Relaxed structures from a DFT study of CO adsorbed on bare Ge(100), with buckled dimers (p(2×2))

They can include metastable forms and reference structures, such as a clean host or a free molecule. Learned potentials proposed many of the starting structures, and made any amorphous part.

A slab (CGe56H16O), relaxed in r2SCAN+rVV10 with the first 32 atoms held:
74
Lattice="11.3135 0 0 0 11.3135 0 0 0 27" pbc="T T F"
H 3.683 0.842 5.007
H 9.322 0.855 5
H 4.815 1.974 5.007
H 10.459 1.992 5
H 0.855 3.665 5
H 6.498 3.683 5.007
H 1.992 4.802 5
H 7.63 4.815 5.007
H 3.665 6.511 5
H 9.34 6.498 5.007
H 4.802 7.649 5
H 10.472 7.63 5.007
H 0.842 9.34 5.007
H 6.511 9.322 5
H 1.974 10.472 5.007
H 7.649 10.459 5
Ge 2.828 0 5.938
Ge 8.485 0 5.938
Ge 0 2.828 5.938
Ge 5.657 2.828 5.938
Ge 2.828 5.657 5.938
Ge 8.485 5.657 5.938
Ge 0 8.485 5.938
Ge 5.657 8.485 5.938
Ge 1.414 1.414 7.353
Ge 7.071 1.414 7.353
Ge 4.243 4.243 7.353
Ge 9.899 4.243 7.353
Ge 1.414 7.071 7.353
Ge 7.071 7.071 7.353
Ge 4.243 9.899 7.353
Ge 9.899 9.899 7.353
Ge 11.304 0.009 8.762
Ge 8.527 2.787 8.76
Ge 2.785 2.871 8.761
Ge 0.014 5.648 8.757
Ge 5.647 5.667 8.76
Ge 2.87 8.443 8.76
Ge 8.442 8.528 8.762
Ge 5.666 11.3 8.756
Ge 4.223 1.427 10.075
Ge 7.09 4.223 10.081
Ge 9.887 7.091 10.076
Ge 1.435 9.878 10.085
Ge 9.917 1.396 10.262
Ge 1.391 4.263 10.264
Ge 4.261 7.052 10.261
Ge 7.05 9.922 10.264
Ge 2.822 0.006 11.471
Ge 5.642 2.827 11.45
Ge 8.487 5.671 11.451
Ge 11.308 8.492 11.471
Ge 8.472 0.016 11.722
Ge 11.297 2.842 11.722
Ge 2.82 5.667 11.72
Ge 5.645 8.494 11.72
Ge 4.199 4.058 13.006
Ge 7.256 7.115 13.006
Ge 1.556 1.458 13.058
Ge 7.087 1.591 13.058
Ge 9.721 4.226 13.06
Ge 1.438 7.231 13.067
Ge 9.855 9.757 13.059
Ge 4.081 9.875 13.067
Ge 4.949 0.707 13.831
Ge 10.605 6.364 13.832
Ge 0.686 10.627 13.846
Ge 6.282 5.033 13.986
Ge 3.268 2.4 14.661
Ge 8.048 3.264 14.714
Ge 8.911 8.047 14.662
Ge 2.377 8.935 14.674
C 5.572 5.727 15.678
O 5.119 6.165 16.625

A slab (CGe56H16O), relaxed in r2SCAN+rVV10 with the first 32 atoms held:
74
Lattice="11.3135 0 0 0 11.3135 0 0 0 27" pbc="T T F"
H 3.683 0.842 5.007
H 9.322 0.855 5
H 4.815 1.974 5.007
H 10.459 1.992 5
H 0.855 3.665 5
H 6.498 3.683 5.007
H 1.992 4.802 5
H 7.63 4.815 5.007
H 3.665 6.511 5
H 9.34 6.498 5.007
H 4.802 7.649 5
H 10.472 7.63 5.007
H 0.842 9.34 5.007
H 6.511 9.322 5
H 1.974 10.472 5.007
H 7.649 10.459 5
Ge 2.828 0 5.938
Ge 8.485 0 5.938
Ge 0 2.828 5.938
Ge 5.657 2.828 5.938
Ge 2.828 5.657 5.938
Ge 8.485 5.657 5.938
Ge 0 8.485 5.938
Ge 5.657 8.485 5.938
Ge 1.414 1.414 7.353
Ge 7.071 1.414 7.353
Ge 4.243 4.243 7.353
Ge 9.899 4.243 7.353
Ge 1.414 7.071 7.353
Ge 7.071 7.071 7.353
Ge 4.243 9.899 7.353
Ge 9.899 9.899 7.353
Ge 11.304 0.009 8.763
Ge 8.527 2.787 8.76
Ge 2.785 2.871 8.761
Ge 0.013 5.648 8.757
Ge 5.647 5.667 8.76
Ge 2.87 8.443 8.76
Ge 8.442 8.528 8.762
Ge 5.666 11.299 8.756
Ge 4.222 1.427 10.075
Ge 7.09 4.224 10.082
Ge 9.886 7.091 10.077
Ge 1.435 9.878 10.085
Ge 9.917 1.396 10.263
Ge 1.39 4.263 10.264
Ge 4.26 7.052 10.261
Ge 7.049 9.922 10.264
Ge 5.643 2.826 11.45
Ge 2.822 0.006 11.471
Ge 8.486 5.672 11.452
Ge 11.308 8.491 11.472
Ge 8.471 0.015 11.723
Ge 11.296 2.842 11.723
Ge 2.819 5.667 11.721
Ge 5.645 8.493 11.722
Ge 4.198 4.055 13.004
Ge 7.254 7.114 13.009
Ge 1.555 1.456 13.058
Ge 7.087 1.591 13.059
Ge 9.72 4.225 13.06
Ge 1.438 7.23 13.068
Ge 9.855 9.756 13.06
Ge 4.081 9.874 13.068
Ge 4.949 0.707 13.832
Ge 10.605 6.362 13.833
Ge 0.685 10.626 13.848
Ge 6.279 5.03 13.985
Ge 3.266 2.399 14.661
Ge 8.047 3.263 14.716
Ge 8.912 8.045 14.663
Ge 2.377 8.935 14.674
C 5.556 5.698 15.684
O 5.086 6.107 16.635

A slab (CGe56H16O), relaxed in r2SCAN+rVV10 with the first 32 atoms held:
74
Lattice="11.3135 0 0 0 11.3135 0 0 0 27" pbc="T T F"
H 3.683 0.842 5.007
H 9.322 0.855 5
H 4.815 1.974 5.007
H 10.459 1.992 5
H 0.855 3.665 5
H 6.498 3.683 5.007
H 1.992 4.802 5
H 7.63 4.815 5.007
H 3.665 6.511 5
H 9.34 6.498 5.007
H 4.802 7.649 5
H 10.472 7.63 5.007
H 0.842 9.34 5.007
H 6.511 9.322 5
H 1.974 10.472 5.007
H 7.649 10.459 5
Ge 2.828 0 5.938
Ge 8.485 0 5.938
Ge 0 2.828 5.938
Ge 5.657 2.828 5.938
Ge 2.828 5.657 5.938
Ge 8.485 5.657 5.938
Ge 0 8.485 5.938
Ge 5.657 8.485 5.938
Ge 1.414 1.414 7.353
Ge 7.071 1.414 7.353
Ge 4.243 4.243 7.353
Ge 9.899 4.243 7.353
Ge 1.414 7.071 7.353
Ge 7.071 7.071 7.353
Ge 4.243 9.899 7.353
Ge 9.899 9.899 7.353
Ge 11.304 0.014 8.757
Ge 8.528 2.786 8.761
Ge 2.787 2.87 8.76
Ge 0.01 5.647 8.76
Ge 5.643 5.666 8.757
Ge 2.871 8.442 8.762
Ge 8.443 8.527 8.761
Ge 5.666 11.304 8.763
Ge 4.221 1.435 10.085
Ge 7.083 4.222 10.076
Ge 9.88 7.09 10.082
Ge 1.434 9.886 10.076
Ge 9.92 1.391 10.264
Ge 1.396 4.261 10.261
Ge 4.266 7.05 10.264
Ge 7.053 9.918 10.263
Ge 5.662 2.822 11.471
Ge 8.482 5.642 11.451
Ge 0.014 8.487 11.452
Ge 2.834 11.308 11.472
Ge 0.011 2.82 11.721
Ge 2.837 5.646 11.722
Ge 5.672 8.472 11.723
Ge 8.498 11.298 11.723
Ge 9.713 4.199 13.007
Ge 1.457 7.257 13.008
Ge 1.575 1.439 13.068
Ge 7.114 1.557 13.059
Ge 4.219 4.082 13.068
Ge 7.248 7.088 13.06
Ge 9.882 9.723 13.06
Ge 4.1 9.857 13.059
Ge 4.97 0.687 13.847
Ge 6.365 4.95 13.833
Ge 0.707 10.607 13.832
Ge 10.687 6.282 13.985
Ge 3.279 2.378 14.675
Ge 8.057 3.268 14.663
Ge 8.92 8.051 14.715
Ge 2.389 8.915 14.662
C 0.061 5.587 15.688
O 0.491 5.149 16.645

A slab (CGe56H16O), relaxed in r2SCAN+rVV10 with the first 32 atoms held:
74
Lattice="11.3135 0 0 0 11.3135 0 0 0 27" pbc="T T F"
H 3.683 0.842 5.007
H 9.322 0.855 5
H 4.815 1.974 5.007
H 10.459 1.992 5
H 0.855 3.665 5
H 6.498 3.683 5.007
H 1.992 4.802 5
H 7.63 4.815 5.007
H 3.665 6.511 5
H 9.34 6.498 5.007
H 4.802 7.649 5
H 10.472 7.63 5.007
H 0.842 9.34 5.007
H 6.511 9.322 5
H 1.974 10.472 5.007
H 7.649 10.459 5
Ge 2.828 0 5.938
Ge 8.485 0 5.938
Ge 0 2.828 5.938
Ge 5.657 2.828 5.938
Ge 2.828 5.657 5.938
Ge 8.485 5.657 5.938
Ge 0 8.485 5.938
Ge 5.657 8.485 5.938
Ge 1.414 1.414 7.353
Ge 7.071 1.414 7.353
Ge 4.243 4.243 7.353
Ge 9.899 4.243 7.353
Ge 1.414 7.071 7.353
Ge 7.071 7.071 7.353
Ge 4.243 9.899 7.353
Ge 9.899 9.899 7.353
Ge 11.307 0.006 8.761
Ge 8.533 2.781 8.759
Ge 2.782 2.875 8.759
Ge 0.007 5.649 8.761
Ge 5.649 5.664 8.76
Ge 2.875 8.438 8.759
Ge 8.438 8.532 8.759
Ge 5.665 11.306 8.761
Ge 4.216 1.437 10.078
Ge 7.092 4.215 10.076
Ge 9.872 7.095 10.079
Ge 1.439 9.872 10.08
Ge 9.925 1.392 10.264
Ge 1.391 4.265 10.263
Ge 4.266 7.048 10.263
Ge 7.049 9.923 10.263
Ge 2.826 0 11.465
Ge 5.656 2.825 11.466
Ge 8.479 5.655 11.461
Ge 11.312 8.483 11.468
Ge 8.489 0 11.72
Ge 0.002 2.829 11.723
Ge 2.829 5.657 11.72
Ge 5.658 8.487 11.72
Ge 9.747 4.219 13.049
Ge 1.569 1.446 13.059
Ge 7.11 1.569 13.059
Ge 4.215 4.093 13.056
Ge 7.225 7.106 13.057
Ge 1.451 7.225 13.061
Ge 9.873 9.751 13.06
Ge 4.093 9.871 13.055
Ge 4.972 0.694 13.837
Ge 6.353 4.968 13.838
Ge 10.621 6.358 13.837
Ge 0.698 10.624 13.846
Ge 3.278 2.382 14.663
Ge 8.05 3.279 14.665
Ge 8.928 8.046 14.671
Ge 2.392 8.931 14.672
C 0.121 3.248 15.982
O 0.24 4.122 16.686
